Relaxed point defects in MgCu2In2S5 (I-42d)

Each is one defect in a periodic cell, named by the atoms that it adds and removes. Nearby atoms may have rearranged, and its site needn't be the most stable one. Unless it was free, the lattice is the bulk crystal's, which may come from another functional.

One interstitial Mg atom (Cu32In32Mg17S80, charge +1, atomic moments summing to 0.6 μB), relaxed in r2SCAN+rVV10:
161
Lattice="11.0659 0 0 5.533 11.0659 0 2.7665 -2.7665 27.7555" pbc="T T T"
S 4.317 4.014 1.32
S 6.75 7.048 1.318
S 1.312 1.453 1.414
S 6.873 1.45 1.426
S 9.709 4.183 1.412
S 12.425 6.88 1.413
S 9.755 9.609 1.415
S 15.26 9.613 1.425
In 2.767 -0.001 2.817
In 8.301 -0.002 2.833
Cu 5.535 2.729 2.804
Cu 11.066 2.729 2.804
In 14.158 5.476 2.845
In 7.975 5.585 2.843
Cu 5.535 8.333 2.802
Cu 11.072 8.333 2.8
Mg 11.066 5.533 2.864
S 4.144 1.538 4.182
S 9.69 1.545 4.195
S 12.451 4.074 4.19
S 9.679 6.991 4.189
S 6.924 9.527 4.18
S 12.444 9.519 4.194
S 6.836 3.942 4.255
S 4.234 7.123 4.254
In 5.519 -0.002 5.59
In 11.082 0.001 5.59
Cu 2.798 2.745 5.591
Cu 8.29 2.737 5.579
Cu 8.27 8.321 5.59
Cu 13.846 8.328 5.577
In 5.535 5.533 5.69
In 11.065 5.535 5.935
S 12.609 1.402 6.95
S 9.524 9.666 6.948
S 7.062 1.371 6.959
S 3.959 4.142 6.984
S 7.108 6.925 6.984
S 15.07 9.697 6.957
S 9.451 4.051 7.052
S 12.682 7.018 7.052
Cu 2.768 0 8.31
Cu 8.301 0.001 8.331
In 5.526 2.75 8.362
In 11.068 2.71 8.412
Cu 8.293 5.525 8.377
Cu 13.841 5.543 8.376
In 5.541 8.319 8.36
In 11.062 8.359 8.414
S 4.136 1.214 9.709
S 9.665 1.191 9.747
S 6.894 4.301 9.727
S 12.446 4.304 9.718
S 9.684 6.767 9.719
S 15.238 6.769 9.726
S 6.929 9.856 9.709
S 12.466 9.88 9.747
Cu 5.521 0.02 11.11
Cu 11.075 -0.015 11.109
In 8.291 2.765 11.097
In 13.839 2.765 11.096
Cu 5.532 5.535 11.111
Cu 11.065 5.535 11.093
In 8.293 8.306 11.096
In 13.842 8.306 11.096
S 6.839 1.323 12.476
S 12.378 1.318 12.462
S 4.217 4.219 12.467
S 9.753 4.219 12.456
S 6.848 6.851 12.467
S 12.378 6.852 12.454
S 15.291 9.747 12.475
S 9.752 9.752 12.463
Mg 2.765 0.001 13.896
Mg 8.298 0.001 13.898
Mg 5.527 2.772 13.907
Mg 11.063 2.768 13.895
Mg 8.302 5.533 13.897
Mg 13.826 5.537 13.896
Mg 11.065 8.3 13.895
Mg 16.6 8.295 13.907
S 6.982 -1.453 15.323
S 12.519 -1.452 15.325
S 4.079 1.45 15.327
S 9.616 1.452 15.323
S 6.983 4.085 15.325
S 12.515 4.081 15.323
S 9.618 6.984 15.324
S 15.146 6.981 15.327
In 5.532 -0.002 16.704
In 11.068 0 16.702
Cu 8.3 2.767 16.68
Cu 13.831 2.766 16.685
In 5.531 5.532 16.708
In 11.067 5.532 16.706
Cu 8.301 8.298 16.684
Cu 13.832 8.299 16.683
S 3.991 -1.388 18.063
S 9.525 -1.387 18.06
S 7.072 1.39 18.058
S 12.606 1.387 18.064
S 9.524 4.144 18.061
S 15.055 4.146 18.066
S 7.073 6.921 18.062
S 12.606 6.921 18.063
Cu 8.301 0.005 19.415
Cu 13.832 -0.002 19.424
In 5.533 2.765 19.427
In 11.064 2.765 19.427
Cu 8.295 5.528 19.418
Cu 13.831 5.535 19.425
In 11.064 8.299 19.427
In 16.599 8.3 19.424
S 6.914 -1.211 20.791
S 12.446 -1.219 20.8
S 4.152 1.217 20.798
S 9.682 1.217 20.799
S 6.913 4.315 20.801
S 12.443 4.316 20.799
S 9.68 6.747 20.792
S 15.217 6.755 20.798
In 13.831 2.766 22.143
In 8.294 8.288 22.144
In 13.832 8.309 22.143
Cu 5.532 -0.001 22.167
Cu 11.059 -0.006 22.168
In 8.297 2.765 22.152
Cu 11.062 5.537 22.167
Cu 16.601 5.541 22.168
S 4.312 -1.408 23.523
S 9.846 -1.401 23.543
S 6.767 1.38 23.537
S 12.296 1.384 23.53
S 15.366 4.148 23.528
S 9.831 4.152 23.536
S 12.283 6.941 23.526
S 17.818 6.93 23.545
In 13.826 -0.034 24.85
In 13.839 5.568 24.849
In 8.302 -0.013 24.882
Cu 5.527 2.763 24.883
Cu 11.068 2.766 24.885
In 8.297 5.547 24.883
Cu 11.063 8.299 24.923
Cu 16.596 8.297 24.936
S 15.304 1.405 26.243
S 12.362 4.125 26.24
S 6.866 -1.47 26.29
S 12.395 -1.452 26.3
S 9.781 1.439 26.266
S 6.818 4.09 26.263
S 9.734 6.999 26.291
S 15.269 6.981 26.303
Mg 13.834 2.766 27.518
Mg 8.298 2.764 27.618
Mg 8.31 -2.76 27.739
Mg 5.529 -0.034 27.698
Mg 11.053 -0.029 27.698
Mg 11.071 5.564 27.697
Mg 16.615 5.558 27.697
Mg 19.356 8.29 27.737

One interstitial In atom (Cu32In33Mg16S80, charge +3), loosely relaxed in r2SCAN+rVV10:
161
Lattice="11.0659 0 0 5.533 11.0659 0 2.7665 -2.7665 27.7555" pbc="T T T"
S 1.312 1.433 1.393
S 6.841 1.508 1.356
S 9.757 4.025 1.355
S 4.221 4.101 1.392
S 6.785 6.986 1.388
S 12.389 7.001 1.432
S 9.746 9.596 1.432
S 15.345 9.615 1.389
In 8.481 0.192 2.596
In 8.117 5.342 2.594
Cu 11.068 2.744 2.745
Cu 5.532 2.792 2.744
In 2.734 -0.025 2.762
In 13.868 5.557 2.763
Cu 5.534 8.301 2.816
Cu 11.065 8.296 2.786
S 4.085 1.606 4.1
S 12.513 3.931 4.102
S 9.606 6.796 4.105
S 12.524 9.805 4.104
S 9.724 1.579 4.212
S 6.878 3.953 4.212
S 15.194 7.093 4.196
S 6.94 9.508 4.196
In 11.07 8.298 5.484
In 11.067 -0.026 5.563
In 5.568 0.371 5.552
Cu 2.767 2.766 5.578
Cu 8.303 2.767 5.577
In 11.03 5.166 5.554
In 5.533 5.558 5.562
Cu 8.329 8.293 5.58
Cu 13.806 8.302 5.585
S 12.595 1.384 6.932
S 4.003 4.15 6.93
S 7.122 1.452 7.047
S 9.472 4.087 7.049
S 12.533 6.807 7.031
S 7.083 6.92 6.951
S 15.045 9.684 6.952
S 9.602 9.792 7.027
In 5.531 8.3 8.334
Cu 8.337 0.005 8.356
Cu 2.7 0.066 8.391
In 11.078 2.718 8.406
In 5.516 2.819 8.407
Cu 8.254 5.536 8.357
Cu 13.903 5.465 8.394
In 11.066 8.301 8.66
S 4.154 1.228 9.717
S 9.68 1.212 9.749
S 6.918 4.321 9.749
S 12.448 4.301 9.716
S 15.217 6.775 9.704
S 6.915 9.825 9.702
S 9.612 6.721 9.771
S 12.522 9.88 9.771
Cu 5.538 0.011 11.112
Cu 11.085 -0.012 11.106
In 8.3 2.766 11.137
In 13.833 2.763 11.136
Cu 5.514 5.545 11.106
Cu 11.065 5.522 11.111
In 8.25 8.306 11.169
In 13.883 8.295 11.17
S 6.839 1.317 12.476
S 12.377 1.308 12.467
S 4.22 4.225 12.465
S 9.76 4.219 12.475
S 6.812 6.837 12.49
S 12.377 6.846 12.455
S 9.756 9.756 12.455
S 15.32 9.766 12.492
Mg 2.771 0.002 13.924
Mg 8.298 0.005 13.928
Mg 5.53 2.774 13.928
Mg 11.068 2.763 13.927
Mg 8.299 5.529 13.928
Mg 13.827 5.532 13.925
Mg 11.065 8.3 13.916
Mg 16.598 8.3 13.959
S 6.98 -1.453 15.33
S 12.524 -1.444 15.344
S 4.087 1.45 15.335
S 9.62 1.45 15.339
S 6.981 4.083 15.341
S 12.513 4.082 15.337
S 9.621 6.983 15.331
S 15.143 6.975 15.344
In 5.535 -0.002 16.73
In 11.068 0.002 16.736
Cu 8.301 2.765 16.698
Cu 13.834 2.765 16.695
In 5.532 5.53 16.739
In 11.066 5.533 16.733
Cu 8.306 8.296 16.697
Cu 13.83 8.3 16.697
S 3.988 -1.388 18.078
S 9.521 -1.39 18.076
S 7.08 1.386 18.078
S 12.613 1.391 18.08
S 9.518 4.145 18.078
S 15.052 4.14 18.081
S 7.081 6.923 18.078
S 12.611 6.923 18.079
Cu 8.302 -0.001 19.448
Cu 13.833 0 19.448
In 5.533 2.763 19.445
In 11.064 2.767 19.445
Cu 13.834 5.534 19.447
In 11.066 8.301 19.445
In 16.602 8.302 19.444
Cu 8.3 5.533 19.451
S 6.917 -1.22 20.811
S 12.447 -1.217 20.812
S 4.149 1.22 20.812
S 9.685 1.218 20.813
S 6.913 4.311 20.81
S 12.446 4.316 20.808
S 9.684 6.755 20.812
S 15.221 6.753 20.808
Cu 5.532 -0.001 22.174
Cu 11.065 -0.001 22.183
In 8.297 2.763 22.165
In 13.828 2.769 22.163
Cu 11.069 5.538 22.176
Cu 16.596 5.528 22.178
In 8.298 8.301 22.165
In 13.833 8.294 22.161
S 4.321 -1.395 23.541
S 9.841 -1.394 23.545
S 6.739 1.396 23.541
S 12.285 1.394 23.545
S 9.847 4.144 23.535
S 15.37 4.144 23.546
S 12.289 6.923 23.545
S 17.815 6.923 23.538
In 8.28 -0.007 24.868
In 13.848 0.011 24.868
Cu 5.52 2.763 24.923
Cu 11.072 2.782 24.915
In 8.3 5.535 24.868
In 13.832 5.536 24.891
Cu 11.075 8.303 24.922
Cu 16.587 8.286 24.918
S 6.848 -1.451 26.298
S 12.407 -1.47 26.253
S 9.724 1.472 26.252
S 15.281 1.451 26.299
S 6.82 4.113 26.268
S 12.393 4.075 26.299
S 9.779 6.956 26.27
S 15.27 6.993 26.302
Mg 11.065 0 27.592
Mg 8.256 2.779 27.645
Mg 8.341 8.29 27.647
Mg 5.532 0 27.705
Mg 13.844 2.774 27.71
Mg 11.065 5.508 27.707
Mg 16.6 5.559 27.707
Mg 13.818 8.294 27.711

One interstitial In atom (Cu32In33Mg16S80, charge +1), relaxed in r2SCAN+rVV10:
161
Lattice="11.0659 0 0 5.533 11.0659 0 2.7665 -2.7665 27.7555" pbc="T T T"
S 6.857 7.032 1.346
S 1.323 1.487 1.403
S 6.842 1.502 1.386
S 4.218 4.098 1.393
S 9.751 4.122 1.398
S 12.373 7.011 1.373
S 9.78 9.637 1.391
S 15.281 9.681 1.36
In 2.8 0.034 2.741
In 8.317 0.076 2.736
Cu 11.102 2.841 2.75
In 8.256 5.563 2.733
In 13.815 5.556 2.725
Cu 11.078 8.307 2.748
Cu 5.604 8.429 2.669
Cu 5.532 2.796 2.76
S 4.275 7.089 3.964
S 4.17 1.555 4.149
S 9.688 1.621 4.12
S 9.658 7.104 4.104
S 6.944 9.591 4.146
S 12.461 9.569 4.117
S 6.898 4.027 4.154
S 12.481 4.033 4.182
Cu 14.347 8.833 5.064
In 10.832 5.404 5.426
In 5.527 0.011 5.539
In 11.186 0.188 5.466
Cu 2.775 2.747 5.526
Cu 8.23 2.734 5.503
Cu 8.301 8.322 5.507
In 5.597 5.581 5.585
S 7.075 1.346 6.919
S 9.425 4.043 6.948
S 7.211 6.916 6.94
In 14.345 6.958 6.918
S 9.479 9.726 6.901
S 15.214 9.893 6.895
S 12.664 1.446 6.98
S 4.066 4.01 6.958
S 11.946 6.495 7.335
Cu 2.751 -0.005 8.347
Cu 8.319 0.025 8.314
In 11.061 2.785 8.34
In 5.628 8.297 8.278
In 5.59 2.656 8.403
Cu 8.325 5.491 8.362
In 10.837 8.398 8.462
Cu 14.234 5.021 8.803
S 4.16 1.151 9.745
S 9.691 1.224 9.712
S 6.932 4.262 9.725
S 6.913 9.834 9.722
S 12.491 9.802 9.658
S 9.585 6.756 9.822
S 15.305 6.763 9.828
S 12.446 4.193 9.865
Cu 5.574 -0.074 11.084
Cu 11.05 -0.014 11.091
In 8.318 2.736 11.121
Cu 11.029 5.538 11.133
In 13.808 8.28 11.129
In 13.849 2.627 11.195
Cu 5.56 5.429 11.156
In 8.219 8.295 11.19
S 12.355 1.221 12.532
S 6.847 1.278 12.46
S 4.221 4.15 12.503
S 9.751 4.193 12.495
S 6.799 6.809 12.533
S 12.372 6.824 12.485
S 9.758 9.732 12.479
S 15.275 9.738 12.462
Mg 8.302 -0.015 13.919
Mg 5.562 2.726 13.939
Mg 11.067 2.74 13.934
Mg 8.304 5.514 13.94
Mg 13.837 5.503 13.919
Mg 11.068 8.285 13.929
Mg 16.56 8.292 13.943
Mg 2.786 -0.048 13.966
S 6.981 -1.457 15.34
S 9.611 1.432 15.346
S 12.511 4.068 15.34
S 9.623 6.97 15.346
S 12.498 -1.479 15.356
S 4.094 1.432 15.355
S 6.983 4.069 15.353
S 15.13 6.959 15.351
In 11.066 -0.006 16.744
Cu 8.307 2.759 16.704
Cu 13.839 2.761 16.698
In 5.532 5.524 16.74
In 11.074 5.524 16.742
Cu 8.306 8.286 16.704
Cu 13.832 8.298 16.701
In 5.544 -0.012 16.751
S 3.989 -1.398 18.084
S 9.519 -1.396 18.085
S 7.082 1.389 18.088
S 12.611 1.389 18.081
S 9.525 4.138 18.084
S 15.052 4.138 18.085
S 7.077 6.916 18.083
S 12.61 6.923 18.084
Cu 8.303 -0.001 19.448
Cu 13.835 -0.001 19.442
Cu 8.303 5.529 19.445
Cu 13.837 5.535 19.444
In 5.535 2.766 19.457
In 11.07 2.765 19.458
In 11.066 8.295 19.461
In 16.603 8.297 19.455
S 6.916 -1.216 20.812
S 12.45 -1.217 20.811
S 4.146 1.224 20.813
S 9.68 1.225 20.816
S 6.918 4.315 20.814
S 12.45 4.319 20.812
S 9.676 6.755 20.817
S 15.215 6.758 20.815
Cu 5.535 0.009 22.174
Cu 11.068 0.006 22.174
In 8.3 2.773 22.177
In 13.834 2.776 22.172
Cu 11.068 5.539 22.176
Cu 16.605 5.542 22.175
In 8.299 8.307 22.176
In 13.835 8.31 22.173
S 4.311 -1.376 23.541
S 9.845 -1.377 23.545
S 6.753 1.397 23.546
S 12.284 1.402 23.54
S 9.843 4.156 23.546
S 15.381 4.153 23.541
S 12.289 6.932 23.54
S 17.82 6.932 23.548
In 8.303 0.015 24.889
In 13.835 0.02 24.881
Cu 5.532 2.776 24.92
Cu 11.064 2.776 24.919
In 8.303 5.549 24.892
In 13.843 5.551 24.88
Cu 11.072 8.316 24.912
Cu 16.604 8.316 24.922
S 6.854 -1.436 26.282
S 12.385 -1.422 26.28
S 9.743 1.472 26.286
S 15.279 1.465 26.285
S 6.846 4.102 26.281
S 12.39 4.102 26.267
S 9.753 7.008 26.279
S 15.282 7.003 26.281
Mg 2.789 -2.718 27.686
Mg 8.314 -2.737 27.698
Mg 5.539 0.019 27.695
Mg 11.078 0.035 27.696
Mg 8.29 2.789 27.698
Mg 13.827 2.788 27.689
Mg 11.098 5.571 27.679
Mg 16.605 5.56 27.694

One interstitial In atom (Cu32In33Mg16S80, charge +2, atomic moments summing to 0.8 μB), loosely relaxed in r2SCAN+rVV10:
161
Lattice="11.0659 0 0 5.533 11.0659 0 2.7665 -2.7665 27.7555" pbc="T T T"
S 6.852 1.523 1.339
S 9.744 4.013 1.342
S 1.312 1.436 1.396
S 4.214 4.1 1.397
S 6.767 6.976 1.374
S 12.392 6.998 1.427
S 9.739 9.602 1.429
S 15.362 9.625 1.377
In 8.491 0.206 2.595
In 8.105 5.331 2.598
Cu 5.519 2.771 2.742
Cu 11.079 2.768 2.743
In 2.737 -0.018 2.777
In 13.86 5.555 2.78
Cu 5.533 8.3 2.816
Cu 11.064 8.297 2.783
S 12.582 9.812 4.05
S 4.099 1.583 4.122
S 12.498 3.954 4.126
S 9.546 6.792 4.052
S 9.735 1.603 4.205
S 6.865 3.93 4.206
S 15.203 7.089 4.201
S 6.929 9.513 4.199
In 11.069 8.3 5.482
In 11.057 -0.011 5.561
In 5.559 0.276 5.557
Cu 2.767 2.767 5.573
Cu 8.302 2.767 5.574
In 11.038 5.263 5.562
In 5.54 5.543 5.562
Cu 8.328 8.299 5.581
Cu 13.806 8.299 5.585
S 12.576 1.407 6.939
S 4.021 4.127 6.939
S 7.118 1.43 7.023
S 9.478 4.105 7.025
S 7.083 6.918 6.954
S 15.048 9.684 6.955
S 12.637 6.765 7.083
S 9.497 9.836 7.08
In 5.533 8.301 8.337
Cu 8.327 -0.001 8.355
Cu 2.659 0.101 8.425
In 11.061 2.74 8.398
In 5.535 2.792 8.398
Cu 13.939 5.432 8.427
Cu 8.267 5.535 8.355
In 11.066 8.301 8.569
S 4.151 1.242 9.738
S 9.679 1.216 9.746
S 6.919 4.315 9.746
S 12.448 4.289 9.739
S 15.243 6.771 9.732
S 6.889 9.829 9.731
S 9.632 6.735 9.757
S 12.498 9.867 9.759
Cu 5.537 0.006 11.114
Cu 11.067 -0.003 11.124
In 8.301 2.767 11.129
In 13.835 2.766 11.148
Cu 5.534 5.538 11.124
Cu 11.062 5.53 11.111
In 8.264 8.306 11.147
In 13.868 8.295 11.147
S 6.84 1.32 12.477
S 12.377 1.308 12.479
S 4.222 4.228 12.479
S 9.759 4.217 12.476
S 6.831 6.844 12.495
S 12.378 6.848 12.459
S 9.754 9.752 12.46
S 15.302 9.757 12.494
Mg 2.773 -0.002 13.923
Mg 8.295 0.005 13.925
Mg 5.532 2.773 13.927
Mg 11.066 2.763 13.926
Mg 8.304 5.529 13.926
Mg 13.826 5.537 13.924
Mg 11.066 8.3 13.914
Mg 16.599 8.301 13.948
S 6.979 -1.452 15.331
S 12.523 -1.446 15.342
S 4.087 1.449 15.335
S 9.618 1.449 15.338
S 6.983 4.084 15.339
S 12.514 4.083 15.336
S 9.623 6.983 15.332
S 15.146 6.978 15.343
In 5.535 -0.002 16.73
In 11.069 0.001 16.733
Cu 8.301 2.766 16.697
Cu 13.834 2.766 16.694
In 5.534 5.532 16.736
In 11.067 5.534 16.734
Cu 8.307 8.297 16.697
Cu 13.831 8.303 16.696
S 3.987 -1.386 18.076
S 9.521 -1.387 18.074
S 7.08 1.386 18.075
S 12.612 1.391 18.076
S 9.518 4.146 18.076
S 15.054 4.142 18.076
S 7.083 6.921 18.075
S 12.612 6.924 18.075
Cu 8.301 -0.001 19.443
Cu 13.832 0.001 19.443
In 5.534 2.764 19.446
In 11.063 2.766 19.447
Cu 8.299 5.533 19.447
Cu 13.833 5.533 19.439
In 11.066 8.3 19.447
In 16.603 8.301 19.442
S 6.919 -1.221 20.811
S 12.449 -1.218 20.812
S 4.148 1.22 20.811
S 9.683 1.217 20.813
S 6.916 4.31 20.812
S 12.447 4.318 20.806
S 9.682 6.756 20.811
S 15.22 6.751 20.805
Cu 5.532 -0.001 22.173
Cu 11.066 0 22.181
In 8.297 2.762 22.172
In 13.828 2.77 22.164
Cu 11.067 5.538 22.176
Cu 16.596 5.529 22.177
In 8.298 8.3 22.17
In 13.836 8.292 22.166
S 4.321 -1.393 23.543
S 9.843 -1.392 23.546
S 6.744 1.389 23.544
S 12.29 1.391 23.546
S 9.844 4.148 23.537
S 15.368 4.146 23.545
S 12.297 6.916 23.545
S 17.82 6.917 23.539
In 8.281 -0.012 24.873
In 13.85 0.011 24.873
Cu 5.515 2.759 24.915
Cu 11.075 2.782 24.911
In 8.299 5.533 24.878
In 13.833 5.533 24.898
Cu 11.082 8.302 24.915
Cu 16.585 8.28 24.914
S 12.41 -1.479 26.246
S 9.718 1.478 26.247
S 6.848 -1.453 26.301
S 15.282 1.451 26.301
S 6.808 4.112 26.264
S 12.392 4.072 26.303
S 9.789 6.952 26.265
S 15.27 6.992 26.306
Mg 11.066 0.001 27.575
Mg 8.24 2.774 27.644
Mg 8.355 8.291 27.642
Mg 5.533 0 27.711
Mg 13.841 2.768 27.721
Mg 11.061 5.503 27.718
Mg 16.606 5.563 27.718
Mg 13.821 8.297 27.723

S in place of one Cu atom (Cu31In32Mg16S81, charge +1), loosely relaxed in r2SCAN+rVV10:
160
Lattice="11.0659 0 0 5.533 11.0659 0 2.7665 -2.7665 27.7555" pbc="T T T"
Mg 0.021 -0.001 0.037
Mg 8.318 2.773 0.035
Mg 5.552 5.546 0.044
Mg 11.089 5.549 0.035
Mg 8.311 8.318 0.046
Mg 13.862 8.278 0.046
Mg 5.535 0.004 0.052
Mg 2.768 2.773 0.07
S 1.321 1.445 1.474
S 6.863 1.456 1.452
S 4.233 4.098 1.464
S 9.764 4.1 1.451
S 6.866 6.992 1.462
S 12.401 6.984 1.472
S 9.754 9.629 1.475
S 15.295 9.622 1.456
Cu 5.547 2.771 2.82
Cu 11.067 2.775 2.823
Cu 5.544 8.305 2.823
Cu 11.076 8.302 2.825
In 2.774 0.006 2.879
In 8.309 0.003 2.855
In 8.313 5.537 2.86
In 13.845 5.534 2.874
S 9.693 1.55 4.206
S 4.169 1.556 4.209
S 6.92 3.996 4.206
S 12.446 3.991 4.209
S 9.699 7.082 4.209
S 15.234 7.085 4.209
S 6.913 9.526 4.215
S 12.451 9.53 4.205
In 5.541 0.006 5.586
In 11.067 0.006 5.587
Cu 2.773 2.771 5.576
Cu 8.304 2.769 5.575
In 5.543 5.537 5.584
In 11.073 5.537 5.588
Cu 8.307 8.302 5.575
Cu 13.838 8.304 5.572
S 7.08 1.393 6.95
S 12.612 1.393 6.946
S 3.994 4.156 6.948
S 9.525 4.153 6.946
S 7.081 6.924 6.949
S 12.615 6.926 6.947
S 9.527 9.688 6.946
S 15.054 9.689 6.947
Cu 2.767 0.004 8.31
Cu 8.299 0.004 8.314
In 5.534 2.773 8.319
In 11.066 2.771 8.315
Cu 8.3 5.534 8.312
Cu 13.836 5.539 8.312
In 5.53 8.304 8.312
In 11.068 8.304 8.314
S 4.151 1.226 9.685
S 9.686 1.227 9.685
S 6.913 4.319 9.689
S 12.446 4.319 9.684
S 9.686 6.759 9.683
S 15.219 6.761 9.687
S 12.445 9.85 9.686
S 6.91 9.851 9.683
In 8.298 2.769 11.034
In 13.829 2.769 11.032
In 8.294 8.301 11.027
In 13.831 8.305 11.035
Cu 5.528 0.001 11.064
Cu 11.059 -0.001 11.064
Cu 5.531 5.539 11.065
Cu 11.064 5.537 11.062
S 6.849 1.319 12.431
S 12.37 1.327 12.428
S 4.211 4.218 12.43
S 9.745 4.221 12.432
S 6.846 6.86 12.433
S 12.377 6.859 12.431
S 9.74 9.748 12.43
S 15.277 9.751 12.44
Mg 2.744 -0.005 13.837
Mg 5.529 2.767 13.84
Mg 8.297 5.543 13.848
Mg 13.822 5.533 13.845
Mg 11.049 8.294 13.848
Mg 8.289 0 13.856
Mg 11.059 2.773 13.851
Mg 16.591 8.299 13.856
S 6.963 -1.457 15.295
S 12.512 -1.455 15.308
S 4.054 1.461 15.273
S 9.608 1.46 15.301
S 6.985 4.08 15.286
S 12.504 4.09 15.303
S 9.603 6.989 15.314
S 15.138 6.978 15.297
In 5.49 -0.001 16.628
Cu 8.315 2.799 16.646
Cu 13.846 2.791 16.641
In 5.523 5.512 16.647
Cu 13.79 8.266 16.638
In 11.053 0.002 16.653
In 11.055 5.538 16.671
Cu 8.279 8.29 16.673
S 3.987 -1.389 18.05
S 9.493 -1.393 18.006
S 7.004 1.429 17.979
S 12.619 1.393 18.017
S 7.069 6.88 18.036
S 9.535 4.135 18.075
S 15.049 4.16 18.059
S 12.594 6.907 18.07
Cu 8.121 -0.045 19.261
In 16.526 8.231 19.331
Cu 13.92 0.076 19.393
In 5.522 2.789 19.429
In 11.179 2.836 19.389
Cu 8.307 5.532 19.428
Cu 13.834 5.536 19.446
In 11.054 8.293 19.424
S 12.532 -1.256 20.621
S 9.543 1.22 20.576
S 6.908 -1.232 20.802
S 4.165 1.264 20.836
S 6.961 4.28 20.817
S 15.231 6.748 20.824
S 9.646 6.785 20.821
S 12.474 4.323 20.853
S 10.581 -0.451 21.655
Cu 5.539 0.001 22.183
Cu 11.038 5.548 22.18
Cu 16.647 5.531 22.173
In 13.794 8.263 22.184
In 8.304 2.773 22.264
In 13.865 2.788 22.275
In 8.338 8.326 22.268
S 4.327 -1.346 23.593
S 6.776 1.357 23.573
S 12.365 1.442 23.629
S 9.875 4.131 23.576
S 15.423 4.189 23.586
S 12.268 6.897 23.578
S 17.851 6.92 23.569
S 9.727 -1.571 23.79
Cu 5.561 2.766 24.95
In 13.86 0.064 24.985
Cu 11.132 2.791 24.993
In 8.332 5.526 24.962
In 13.844 5.543 24.959
Cu 11.073 8.307 24.96
In 8.273 0.038 25.056
Cu 16.67 8.232 25.069
S 12.427 -1.431 26.347
S 9.779 1.48 26.345
S 6.878 4.08 26.325
S 9.766 6.989 26.328
S 6.827 -1.458 26.365
S 15.335 1.478 26.359
S 12.407 4.115 26.361
S 15.289 6.966 26.376
